Relaxed surfaces of PrHfPd6 (P4/mmm)

Miller indices refer to the conventional cell with roughly a = 4.1 Å, c = 8.2 Å. A slab's termination, or an adsorbate's site, needn't be the most stable one. Unless it was free, the lattice is the bulk crystal's, which may come from another functional.

A (112) slab (4 Hf, 24 Pd and 4 Pr atoms), relaxed in RPBE:
32
Lattice="5.8758 0 0 0 10.18 0 0 0 22.932" pbc="T T F"
Pr 0 6.795 7.672
Pd 1.488 4.053 7.845
Pd 4.388 4.053 7.845
Pd 2.938 6.874 7.879
Pd 0 1.632 7.967
Pd 1.493 9.454 7.983
Pd 4.383 9.454 7.983
Hf 2.938 1.677 8.144
Pd 0 5.127 10.18
Pr 2.938 5.078 10.181
Hf 0 10.162 10.212
Pd 1.462 2.422 10.273
Pd 4.414 2.422 10.273
Pd 1.452 7.737 10.289
Pd 4.423 7.737 10.289
Pd 2.938 10.164 10.338
Pd 1.485 0.753 12.643
Pd 4.39 0.753 12.643
Pd 0 8.506 12.594
Pd 1.476 6.068 12.659
Pd 4.4 6.068 12.659
Hf 2.938 8.508 12.72
Pr 0 3.412 12.751
Pd 2.938 3.363 12.752
Hf 0 6.813 14.788
Pd 1.445 9.216 14.949
Pd 4.431 9.216 14.949
Pd 2.938 6.858 14.965
Pd 0 1.616 15.053
Pd 1.45 4.437 15.088
Pd 4.426 4.437 15.088
Pr 2.938 1.695 15.26

A (112) slab with H added as an adsorbate (1 H, 8 Hf, 48 Pd and 8 Pr atoms), relaxed in RPBE with the first 32 atoms held:
65
Lattice="-11.7516 0 0 -5.8758 -10.18 0 0 0 22.932" pbc="T T F"
Pr -11.752 -3.385 6.422
Pr -5.876 -3.385 6.422
Pd -13.24 -6.127 6.595
Pd -10.263 -6.127 6.595
Pd -7.364 -6.127 6.595
Pd -4.388 -6.127 6.595
Pd -8.814 -3.306 6.629
Pd -2.938 -3.306 6.629
Pd -11.752 -8.548 6.717
Pd -5.876 -8.548 6.717
Pd -10.259 -0.726 6.733
Pd -7.369 -0.726 6.733
Pd -4.383 -0.726 6.733
Pd -1.493 -0.726 6.733
Hf -14.69 -8.503 6.894
Hf -8.814 -8.503 6.894
Pr -14.69 -5.102 8.931
Pd -11.752 -5.053 8.93
Pr -8.814 -5.102 8.931
Pd -5.876 -5.053 8.93
Pd -16.166 -7.758 9.023
Pd -13.213 -7.758 9.023
Pd -10.29 -7.758 9.023
Pd -7.337 -7.758 9.023
Pd -10.299 -2.444 9.039
Pd -7.328 -2.444 9.039
Pd -4.423 -2.444 9.039
Pd -1.452 -2.444 9.039
Hf -11.752 -0.018 8.962
Hf -5.876 -0.018 8.962
Pd -8.814 -0.016 9.088
Pd -2.938 -0.016 9.088
Pd -16.141 -9.432 11.391
Pd -13.238 -9.432 11.391
Pd -10.265 -9.435 11.394
Pd -7.362 -9.435 11.394
Pd -13.232 -4.117 11.414
Pd -10.277 -4.117 11.399
Pd -7.351 -4.117 11.399
Pd -4.396 -4.117 11.414
Pd -11.758 -1.676 11.351
Pd -5.869 -1.676 11.351
Hf -2.938 -1.681 11.439
Pd -14.69 -6.82 11.492
Pr -11.755 -6.774 11.5
Pd -8.814 -6.813 11.482
Pr -5.872 -6.774 11.5
Hf -8.814 -1.677 11.468
Hf -11.728 -3.383 13.532
Hf -5.9 -3.383 13.532
Pd -8.814 -3.327 13.714
Pd -2.938 -3.322 13.74
Pd -10.308 -0.969 13.699
Pd -7.32 -0.969 13.699
Pd -4.419 -0.976 13.72
Pd -1.457 -0.976 13.72
Pd -11.749 -8.571 13.803
Pd -5.878 -8.571 13.803
Pd -13.2 -5.744 13.835
Pd -10.303 -5.749 13.843
Pd -7.325 -5.749 13.843
Pd -4.428 -5.744 13.835
Pr -14.69 -8.492 14.006
Pr -8.814 -8.461 13.985
H -2.938 -1.646 14.64

A (112) slab with H added as an adsorbate (1 H, 8 Hf, 48 Pd and 8 Pr atoms), relaxed in RPBE with the first 32 atoms held:
65
Lattice="-11.7516 0 0 -5.8758 -10.18 0 0 0 22.932" pbc="T T F"
Pr -11.752 -3.385 6.422
Pr -5.876 -3.385 6.422
Pd -13.24 -6.127 6.595
Pd -10.263 -6.127 6.595
Pd -7.364 -6.127 6.595
Pd -4.388 -6.127 6.595
Pd -8.814 -3.306 6.629
Pd -2.938 -3.306 6.629
Pd -11.752 -8.548 6.717
Pd -5.876 -8.548 6.717
Pd -10.259 -0.726 6.733
Pd -7.369 -0.726 6.733
Pd -4.383 -0.726 6.733
Pd -1.493 -0.726 6.733
Hf -14.69 -8.503 6.894
Hf -8.814 -8.503 6.894
Pr -14.69 -5.102 8.931
Pd -11.752 -5.053 8.93
Pr -8.814 -5.102 8.931
Pd -5.876 -5.053 8.93
Pd -16.166 -7.758 9.023
Pd -13.213 -7.758 9.023
Pd -10.29 -7.758 9.023
Pd -7.337 -7.758 9.023
Pd -10.299 -2.444 9.039
Pd -7.328 -2.444 9.039
Pd -4.423 -2.444 9.039
Pd -1.452 -2.444 9.039
Hf -11.752 -0.018 8.962
Hf -5.876 -0.018 8.962
Pd -8.814 -0.016 9.088
Pd -2.938 -0.016 9.088
Pd -11.752 -1.676 11.343
Pd -5.875 -1.678 11.339
Pd -16.145 -9.425 11.394
Pd -13.236 -9.432 11.386
Pd -10.268 -9.431 11.387
Pd -7.359 -9.425 11.395
Pd -13.226 -4.114 11.404
Pd -10.278 -4.114 11.406
Pd -7.352 -4.121 11.408
Pd -4.401 -4.122 11.409
Pd -14.693 -6.811 11.492
Pr -11.752 -6.77 11.498
Pd -8.812 -6.812 11.492
Pr -5.876 -6.767 11.49
Hf -8.815 -1.677 11.466
Hf -2.937 -1.677 11.466
Hf -11.752 -3.366 13.539
Hf -5.876 -3.352 13.529
Pd -8.811 -3.33 13.712
Pd -2.941 -3.331 13.711
Pd -10.307 -0.963 13.698
Pd -7.322 -0.971 13.7
Pd -4.429 -0.971 13.7
Pd -1.444 -0.964 13.7
Pd -11.752 -8.569 13.812
Pd -13.204 -5.748 13.836
Pd -10.303 -5.745 13.838
Pd -5.876 -8.527 13.85
Pd -7.314 -5.756 13.879
Pd -4.44 -5.755 13.88
Pr -14.667 -8.498 13.985
Pr -8.837 -8.498 13.986
H -5.878 -6.781 14.554

A (112) slab with N added as an adsorbate (8 Hf, 1 N, 48 Pd and 8 Pr atoms), relaxed in RPBE with the first 32 atoms held:
65
Lattice="-11.7516 0 0 -5.8758 -10.18 0 0 0 22.932" pbc="T T F"
Pr -11.752 -3.385 6.422
Pr -5.876 -3.385 6.422
Pd -13.24 -6.127 6.595
Pd -10.263 -6.127 6.595
Pd -7.364 -6.127 6.595
Pd -4.388 -6.127 6.595
Pd -8.814 -3.306 6.629
Pd -2.938 -3.306 6.629
Pd -11.752 -8.548 6.717
Pd -5.876 -8.548 6.717
Pd -10.259 -0.726 6.733
Pd -7.369 -0.726 6.733
Pd -4.383 -0.726 6.733
Pd -1.493 -0.726 6.733
Hf -14.69 -8.503 6.894
Hf -8.814 -8.503 6.894
Pr -14.69 -5.102 8.931
Pd -11.752 -5.053 8.93
Pr -8.814 -5.102 8.931
Pd -5.876 -5.053 8.93
Pd -16.166 -7.758 9.023
Pd -13.213 -7.758 9.023
Pd -10.29 -7.758 9.023
Pd -7.337 -7.758 9.023
Pd -10.299 -2.444 9.039
Pd -7.328 -2.444 9.039
Pd -4.423 -2.444 9.039
Pd -1.452 -2.444 9.039
Hf -11.752 -0.018 8.962
Hf -5.876 -0.018 8.962
Pd -8.814 -0.016 9.088
Pd -2.938 -0.016 9.088
Pd -11.752 -1.677 11.341
Pd -5.876 -1.647 11.318
Pd -16.139 -9.43 11.388
Pd -13.246 -9.42 11.392
Pd -10.257 -9.42 11.392
Pd -7.364 -9.43 11.388
Pd -13.224 -4.12 11.393
Pd -10.279 -4.12 11.393
Pd -7.338 -4.104 11.424
Pd -4.414 -4.104 11.424
Pd -14.703 -6.821 11.515
Pr -11.752 -6.773 11.486
Pd -8.801 -6.821 11.515
Pr -5.876 -6.76 11.505
Hf -8.81 -1.684 11.461
Hf -2.941 -1.684 11.461
Hf -11.752 -3.393 13.539
Pd -8.846 -3.325 13.702
Hf -5.876 -3.299 13.671
Pd -2.905 -3.325 13.702
Pd -10.312 -0.971 13.689
Pd -1.44 -0.971 13.689
Pd -7.339 -0.929 13.693
Pd -4.413 -0.929 13.693
Pd -5.876 -8.64 13.761
Pd -11.752 -8.545 13.806
Pd -13.187 -5.758 13.829
Pd -10.316 -5.758 13.829
Pd -7.459 -5.816 13.884
Pd -4.293 -5.816 13.884
Pr -14.673 -8.493 14.04
Pr -8.83 -8.493 14.04
N -5.876 -4.97 14.792

A (112) slab with N added as an adsorbate (8 Hf, 1 N, 48 Pd and 8 Pr atoms), relaxed in RPBE with the first 32 atoms held:
65
Lattice="-11.7516 0 0 -5.8758 -10.18 0 0 0 22.932" pbc="T T F"
Pr -11.752 -3.385 6.422
Pr -5.876 -3.385 6.422
Pd -13.24 -6.127 6.595
Pd -10.263 -6.127 6.595
Pd -7.364 -6.127 6.595
Pd -4.388 -6.127 6.595
Pd -8.814 -3.306 6.629
Pd -2.938 -3.306 6.629
Pd -11.752 -8.548 6.717
Pd -5.876 -8.548 6.717
Pd -10.259 -0.726 6.733
Pd -7.369 -0.726 6.733
Pd -4.383 -0.726 6.733
Pd -1.493 -0.726 6.733
Hf -14.69 -8.503 6.894
Hf -8.814 -8.503 6.894
Pr -14.69 -5.102 8.931
Pd -11.752 -5.053 8.93
Pr -8.814 -5.102 8.931
Pd -5.876 -5.053 8.93
Pd -16.166 -7.758 9.023
Pd -13.213 -7.758 9.023
Pd -10.29 -7.758 9.023
Pd -7.337 -7.758 9.023
Pd -10.299 -2.444 9.039
Pd -7.328 -2.444 9.039
Pd -4.423 -2.444 9.039
Pd -1.452 -2.444 9.039
Hf -11.752 -0.018 8.962
Hf -5.876 -0.018 8.962
Pd -8.814 -0.016 9.088
Pd -2.938 -0.016 9.088
Pd -11.746 -1.68 11.344
Pd -5.879 -1.671 11.34
Pd -16.136 -9.433 11.396
Pd -13.237 -9.426 11.384
Pd -10.261 -9.428 11.388
Pd -7.352 -9.432 11.392
Pd -13.233 -4.088 11.438
Pd -10.283 -4.12 11.395
Pd -7.366 -4.121 11.394
Pd -4.401 -4.106 11.419
Hf -2.941 -1.672 11.441
Pd -14.703 -6.847 11.515
Pr -11.75 -6.775 11.477
Pd -8.811 -6.824 11.484
Pr -5.877 -6.759 11.491
Hf -8.811 -1.677 11.461
Hf -11.709 -3.401 13.554
Hf -5.961 -3.33 13.638
Pd -8.827 -3.337 13.715
Pd -10.31 -0.975 13.696
Pd -1.433 -0.999 13.661
Pd -7.337 -0.936 13.695
Pd -4.395 -0.932 13.664
Pd -11.729 -8.551 13.792
Pd -5.84 -8.568 13.77
Pd -13.129 -5.797 13.841
Pd -10.281 -5.774 13.825
Pd -7.359 -5.81 13.816
Pd -2.874 -3.367 13.79
Pd -4.318 -5.874 13.898
Pr -8.79 -8.492 14.002
Pr -14.649 -8.527 14.051
N -4.468 -4.078 14.78
